Relaxed structures from a DFT study of ZrCp(NMe2)3 adsorbed on Si0.5Ge0.5(100)-(2×1), with one Cl on each dimer atom

They can include metastable forms and reference structures, such as a clean host or a free molecule. Learned potentials proposed many of the starting structures, and made any amorphous part.

A slab (C11Cl8Ge28H39N3Si28Zr), relaxed in r2SCAN+rVV10 with the first 32 atoms held:
118
Lattice="11.0667 0 0 0 11.0667 0 0 0 35" pbc="T T F"
H 3.596 0.844 5.008
H 9.13 0.837 5.006
H 4.705 1.918 5.013
H 10.255 1.961 5.027
H 0.814 3.579 5.035
H 6.37 3.603 5.013
H 1.926 4.693 5.019
H 7.489 4.716 5.039
H 9.122 6.337 5.039
H 3.593 6.367 5
H 4.722 7.495 5.027
H 10.248 7.492 5.04
H 0.82 9.111 5.042
H 6.348 9.117 5.04
H 1.931 10.231 5.012
H 7.464 10.232 5.009
Ge 2.767 0 5.954
Ge 8.3 0 5.954
Si 0 2.767 5.954
Ge 5.533 2.767 5.954
Ge 2.767 5.533 5.954
Si 8.3 5.533 5.954
Si 0 8.3 5.954
Si 5.533 8.3 5.954
Si 1.383 1.383 7.337
Ge 6.917 1.383 7.337
Si 4.15 4.15 7.337
Ge 9.683 4.15 7.337
Si 1.383 6.917 7.337
Si 6.917 6.917 7.337
Ge 4.15 9.683 7.337
Ge 9.683 9.683 7.337
Si 2.724 2.805 8.667
Si 0.047 5.513 8.697
Ge 5.536 5.533 8.714
Ge 2.752 8.28 8.735
Si 8.26 8.301 8.682
Si 5.546 11.048 8.709
Ge 0.003 0.042 8.756
Ge 8.331 2.743 8.78
Ge 4.112 1.383 9.986
Ge 9.662 6.898 9.988
Si 1.364 4.124 10.121
Si 6.936 4.166 10.059
Si 1.399 9.7 10.061
Si 9.717 1.4 10.214
Ge 4.162 6.919 10.207
Ge 6.907 9.667 10.155
Ge 5.534 2.779 11.364
Si 8.28 5.54 11.371
Ge 11.055 8.32 11.37
Si 2.768 11.056 11.374
Si 0.034 2.763 11.569
Ge 2.726 5.489 11.589
Si 5.539 8.306 11.621
Ge 8.344 11.061 11.613
Si 1.432 1.29 12.829
Si 6.97 6.849 12.839
Si 4.105 9.762 12.836
Ge 6.839 1.422 12.915
Ge 4.213 4.097 12.935
Ge 9.649 4.226 12.862
Ge 1.297 6.961 12.922
Si 9.776 9.63 12.902
Si 5.025 0.441 14.102
Ge 3.276 2.167 14.108
Ge 7.75 3.334 14.135
Si 6.029 5.106 14.112
Si 10.543 6.035 14.14
Ge 8.81 7.779 14.088
Ge 2.263 8.871 14.096
Si 0.49 10.597 14.086
Cl 11.059 0.044 16.009
Cl 5.515 5.681 16.013
Cl 5.54 11.013 16.023
Cl 10.984 5.532 16.074
Cl 8.262 8.283 16.123
Cl 2.819 8.401 16.135
Cl 2.747 2.608 16.161
Cl 8.245 2.863 16.189
H 2.772 5.328 17.258
H 2.591 10.638 17.935
H 6.034 9.076 18.034
H 1.894 6.526 18.211
H 4.693 4.143 18.301
C 2.468 5.6 18.279
H 6.683 6.523 18.5
H 1.792 4.807 18.638
H 0.965 8.904 18.602
H 4.211 10.621 18.634
C 3.159 10.448 18.856
C 6.149 8.623 19.008
N 3.61 5.754 19.156
C 4.338 4.51 19.276
C 6.487 7.273 19.251
N 2.943 9.106 19.345
H 2.835 0.133 19.594
C 1.521 8.867 19.551
H 3.701 3.718 19.701
H 5.205 4.621 19.93
H 1.344 7.886 20.004
Zr 4.073 7.542 20.09
H 1.082 9.617 20.226
C 5.976 9.265 20.26
H 5.706 10.299 20.414
C 6.499 7.074 20.651
H 6.715 6.147 21.162
C 6.19 8.308 21.274
H 3.023 5.161 21.891
N 3.208 7.245 21.953
H 6.119 8.479 22.338
H 3.271 9.304 22.357
C 2.92 5.986 22.598
C 3.058 8.357 22.863
H 1.89 5.965 22.99
H 2.032 8.418 23.256
H 3.589 5.793 23.453
H 3.731 8.281 23.732

A slab (C11Cl8Ge28H39N3Si28Zr), relaxed in r2SCAN+rVV10 with the first 32 atoms held:
118
Lattice="11.0667 0 0 0 11.0667 0 0 0 35" pbc="T T F"
H 3.596 0.844 5.008
H 9.13 0.837 5.006
H 4.705 1.918 5.013
H 10.255 1.961 5.027
H 0.814 3.579 5.035
H 6.37 3.603 5.013
H 1.926 4.693 5.019
H 7.489 4.716 5.039
H 9.122 6.337 5.039
H 3.593 6.367 5
H 4.722 7.495 5.027
H 10.248 7.492 5.04
H 0.82 9.111 5.042
H 6.348 9.117 5.04
H 1.931 10.231 5.012
H 7.464 10.232 5.009
Ge 2.767 0 5.954
Ge 8.3 0 5.954
Si 0 2.767 5.954
Ge 5.533 2.767 5.954
Ge 2.767 5.533 5.954
Si 8.3 5.533 5.954
Si 0 8.3 5.954
Si 5.533 8.3 5.954
Si 1.383 1.383 7.337
Ge 6.917 1.383 7.337
Si 4.15 4.15 7.337
Ge 9.683 4.15 7.337
Si 1.383 6.917 7.337
Si 6.917 6.917 7.337
Ge 4.15 9.683 7.337
Ge 9.683 9.683 7.337
Si 2.725 2.804 8.668
Si 0.048 5.513 8.697
Ge 5.537 5.532 8.717
Ge 2.752 8.281 8.733
Si 8.258 8.301 8.68
Si 5.545 11.049 8.71
Ge 0.001 0.046 8.756
Ge 8.33 2.744 8.779
Ge 4.114 1.385 9.99
Ge 9.658 6.896 9.985
Si 1.367 4.125 10.121
Si 6.937 4.162 10.064
Si 1.401 9.704 10.055
Si 9.714 1.404 10.214
Ge 4.161 6.921 10.206
Ge 6.904 9.665 10.154
Ge 5.535 2.777 11.374
Si 8.283 5.537 11.373
Ge 11.053 8.325 11.354
Si 2.767 11.056 11.373
Si 0.035 2.768 11.566
Ge 2.73 5.489 11.59
Si 5.535 8.305 11.623
Ge 8.336 11.064 11.607
Si 1.431 1.294 12.823
Si 6.965 6.842 12.837
Si 4.105 9.767 12.841
Ge 6.832 1.412 12.928
Ge 4.22 4.104 12.945
Ge 9.658 4.233 12.867
Ge 1.287 6.963 12.905
Si 9.776 9.635 12.882
Si 5.011 0.443 14.125
Ge 3.268 2.178 14.106
Ge 7.767 3.321 14.127
Si 6.05 5.093 14.127
Si 10.543 6.052 14.148
Ge 8.805 7.79 14.059
Ge 2.245 8.875 14.07
Si 0.482 10.602 14.077
Cl 11.064 0.027 16.008
Cl 2.704 2.654 16.141
Cl 5.598 5.623 16.056
Cl 11 5.629 16.096
Cl 2.751 8.354 16.114
Cl 8.197 8.373 16.059
Cl 5.477 11.002 16.054
Cl 8.298 2.833 16.17
H 2.898 5.566 17.349
H 8.71 5.287 17.884
H 10.212 8.72 18.028
H 1.711 4.635 18.266
C 2.626 5.224 18.359
H 4.031 7.474 18.442
H 10.439 3.681 18.623
H 8.673 6.903 18.592
H 1.682 9.38 18.567
H 3.426 4.549 18.698
C 8.849 5.853 18.816
C 10.637 8.847 19.013
N 2.446 6.334 19.269
C 0.908 9.196 19.297
N 10.169 5.652 19.365
C 3.675 7.082 19.409
H 8.068 5.51 19.514
C 10.425 4.234 19.575
H 4.482 6.45 19.812
H 0.323 4.073 20.07
H 3.55 7.929 20.086
H 9.655 3.777 20.214
Zr 0.629 6.795 20.154
C 9.955 8.683 20.246
H 8.918 8.408 20.369
C 1.061 9.227 20.703
H 1.969 9.454 21.243
C 10.875 8.917 21.29
N 0.869 5.965 22.045
H 2.962 5.947 22.091
H 9.86 5.892 22.345
H 10.669 8.857 22.348
C 2.111 5.813 22.762
C 10.792 5.772 22.905
H 2.195 4.81 23.21
H 10.786 4.763 23.345
H 2.207 6.538 23.588
H 10.775 6.487 23.745

A slab (C11Cl8Ge28H39N3Si28Zr), relaxed in r2SCAN+rVV10 with the first 32 atoms held:
118
Lattice="11.0667 0 0 0 11.0667 0 0 0 35" pbc="T T F"
H 3.596 0.844 5.008
H 9.13 0.837 5.006
H 4.705 1.918 5.013
H 10.255 1.961 5.027
H 0.814 3.579 5.035
H 6.37 3.603 5.013
H 1.926 4.693 5.019
H 7.489 4.716 5.039
H 9.122 6.337 5.039
H 3.593 6.367 5
H 4.722 7.495 5.027
H 10.248 7.492 5.04
H 0.82 9.111 5.042
H 6.348 9.117 5.04
H 1.931 10.231 5.012
H 7.464 10.232 5.009
Ge 2.767 0 5.954
Ge 8.3 0 5.954
Si 0 2.767 5.954
Ge 5.533 2.767 5.954
Ge 2.767 5.533 5.954
Si 8.3 5.533 5.954
Si 0 8.3 5.954
Si 5.533 8.3 5.954
Si 1.383 1.383 7.337
Ge 6.917 1.383 7.337
Si 4.15 4.15 7.337
Ge 9.683 4.15 7.337
Si 1.383 6.917 7.337
Si 6.917 6.917 7.337
Ge 4.15 9.683 7.337
Ge 9.683 9.683 7.337
Si 2.726 2.804 8.667
Si 0.048 5.513 8.696
Ge 5.537 5.532 8.719
Ge 2.754 8.279 8.733
Si 8.258 8.302 8.681
Si 5.545 11.049 8.71
Ge 0.001 0.044 8.757
Ge 8.329 2.744 8.779
Ge 4.115 1.385 9.989
Ge 9.661 6.897 9.983
Si 1.368 4.126 10.12
Si 6.936 4.162 10.066
Si 1.403 9.7 10.054
Si 9.712 1.403 10.214
Ge 4.162 6.922 10.209
Ge 6.903 9.665 10.154
Ge 5.535 2.775 11.376
Si 8.283 5.542 11.37
Ge 11.058 8.319 11.357
Si 2.769 11.053 11.37
Si 0.035 2.766 11.561
Ge 2.729 5.49 11.592
Si 5.536 8.309 11.627
Ge 8.334 11.063 11.61
Si 1.432 1.292 12.814
Si 6.968 6.847 12.838
Si 4.101 9.77 12.847
Ge 6.829 1.409 12.934
Ge 4.219 4.104 12.945
Ge 9.659 4.232 12.857
Ge 1.292 6.963 12.916
Si 9.779 9.632 12.878
Si 5.005 0.445 14.137
Ge 3.257 2.185 14.106
Ge 7.765 3.327 14.113
Si 6.05 5.098 14.124
Si 10.544 6.042 14.148
Ge 8.814 7.788 14.062
Ge 2.246 8.877 14.088
Si 0.48 10.606 14.073
Cl 11.037 0.061 15.989
Cl 2.613 2.703 16.107
Cl 5.65 5.62 16.062
Cl 10.98 5.568 16.091
Cl 2.76 8.369 16.132
Cl 8.249 8.382 16.069
Cl 5.476 10.971 16.057
Cl 8.282 2.865 16.166
H 5.466 2.66 17.396
H 5.283 7.957 17.726
H 8.67 6.43 18.082
H 4.532 3.882 18.262
C 5.111 2.966 18.392
H 3.591 6.275 18.428
H 7.346 1.551 18.529
H 6.849 7.987 18.542
H 4.424 2.18 18.743
H 9.265 3.892 18.688
C 5.783 7.831 18.698
C 8.745 6.018 19.078
N 6.211 3.16 19.311
N 5.528 6.527 19.264
C 9.062 4.68 19.397
C 4.096 6.31 19.407
H 5.408 8.634 19.352
C 6.951 1.93 19.485
H 6.309 1.138 19.901
H 3.887 5.368 19.924
H 3.624 7.112 19.993
Zr 6.627 5.007 20.144
H 7.791 2.065 20.169
C 8.535 6.72 20.292
H 8.271 7.762 20.387
C 9.028 4.548 20.805
H 9.217 3.645 21.368
C 8.708 5.812 21.358
N 5.684 4.825 21.984
H 5.541 2.74 22.068
H 5.7 6.909 22.24
H 8.604 6.035 22.41
C 5.401 3.611 22.71
C 5.486 5.997 22.806
H 4.362 3.596 23.075
H 4.446 6.068 23.162
H 6.049 3.495 23.595
H 6.132 5.996 23.7

A slab (C11Cl8Ge28H39N3Si28Zr), relaxed in r2SCAN+rVV10 with the first 32 atoms held:
118
Lattice="11.0667 0 0 0 11.0667 0 0 0 35" pbc="T T F"
H 3.596 0.844 5.008
H 9.13 0.837 5.006
H 4.705 1.918 5.013
H 10.255 1.961 5.027
H 0.814 3.579 5.035
H 6.37 3.603 5.013
H 1.926 4.693 5.019
H 7.489 4.716 5.039
H 9.122 6.337 5.039
H 3.593 6.367 5
H 4.722 7.495 5.027
H 10.248 7.492 5.04
H 0.82 9.111 5.042
H 6.348 9.117 5.04
H 1.931 10.231 5.012
H 7.464 10.232 5.009
Ge 2.767 0 5.954
Ge 8.3 0 5.954
Si 0 2.767 5.954
Ge 5.533 2.767 5.954
Ge 2.767 5.533 5.954
Si 8.3 5.533 5.954
Si 0 8.3 5.954
Si 5.533 8.3 5.954
Si 1.383 1.383 7.337
Ge 6.917 1.383 7.337
Si 4.15 4.15 7.337
Ge 9.683 4.15 7.337
Si 1.383 6.917 7.337
Si 6.917 6.917 7.337
Ge 4.15 9.683 7.337
Ge 9.683 9.683 7.337
Si 2.724 2.805 8.667
Si 0.047 5.514 8.697
Ge 5.536 5.533 8.716
Ge 2.751 8.282 8.735
Si 8.259 8.3 8.681
Si 5.545 11.048 8.71
Ge 0.002 0.044 8.757
Ge 8.332 2.742 8.777
Ge 4.111 1.382 9.987
Ge 9.661 6.898 9.988
Si 1.367 4.126 10.121
Si 6.938 4.162 10.058
Si 1.4 9.703 10.062
Si 9.715 1.402 10.214
Ge 4.16 6.923 10.206
Ge 6.903 9.663 10.155
Ge 5.536 2.775 11.361
Si 8.28 5.537 11.369
Ge 11.054 8.324 11.367
Si 2.767 11.057 11.379
Si 0.036 2.767 11.565
Ge 2.728 5.493 11.59
Si 5.533 8.306 11.626
Ge 8.337 11.061 11.607
Si 1.43 1.296 12.829
Si 6.962 6.839 12.835
Si 4.104 9.769 12.848
Ge 6.829 1.411 12.916
Ge 4.222 4.101 12.929
Ge 9.658 4.231 12.861
Ge 1.295 6.966 12.921
Si 9.774 9.637 12.893
Si 5.015 0.448 14.126
Ge 3.273 2.183 14.102
Ge 7.764 3.318 14.114
Si 6.043 5.088 14.122
Si 10.541 6.049 14.144
Ge 8.802 7.781 14.06
Ge 2.245 8.885 14.093
Si 0.475 10.612 14.088
Cl 11.031 0.057 16.009
Cl 5.561 5.603 16.046
Cl 2.74 2.688 16.139
Cl 8.308 2.799 16.147
Cl 10.984 5.599 16.092
Cl 8.189 8.288 16.078
Cl 2.776 8.406 16.139
Cl 5.496 11.032 16.057
H 10.951 3.044 17.451
H 0.333 8.876 17.846
H 7.932 10.42 17.819
H 0.819 1.813 18.302
C 0.238 2.726 18.442
H 9.743 8.777 18.444
H 7.184 1.823 18.536
H 9.052 4.133 18.627
C 10.771 8.97 18.742
H 1.831 10.624 18.715
H 0.923 3.507 18.81
C 7.732 10.752 18.827
C 7.344 0.99 19.204
N 10.903 10.274 19.345
N 10.207 2.512 19.36
H 0.019 8.173 19.436
C 9.459 3.732 19.568
C 1.232 10.567 19.636
H 10.095 4.518 20.005
C 7.833 9.968 20.005
H 8.115 8.927 20.054
H 1.338 0.457 20.16
Zr 9.7 0.674 20.155
H 8.623 3.571 20.254
H 1.68 9.796 20.281
C 7.232 1.02 20.613
C 7.526 10.791 21.106
H 6.96 1.876 21.214
N 10.409 0.836 22.105
H 7.53 10.496 22.145
H 10.535 2.923 22.213
H 10.374 9.818 22.345
C 10.605 2.048 22.862
C 10.517 10.727 22.936
H 0.53 2.066 23.341
H 0.441 10.658 23.41
H 9.862 2.158 23.669
H 9.771 10.72 23.749
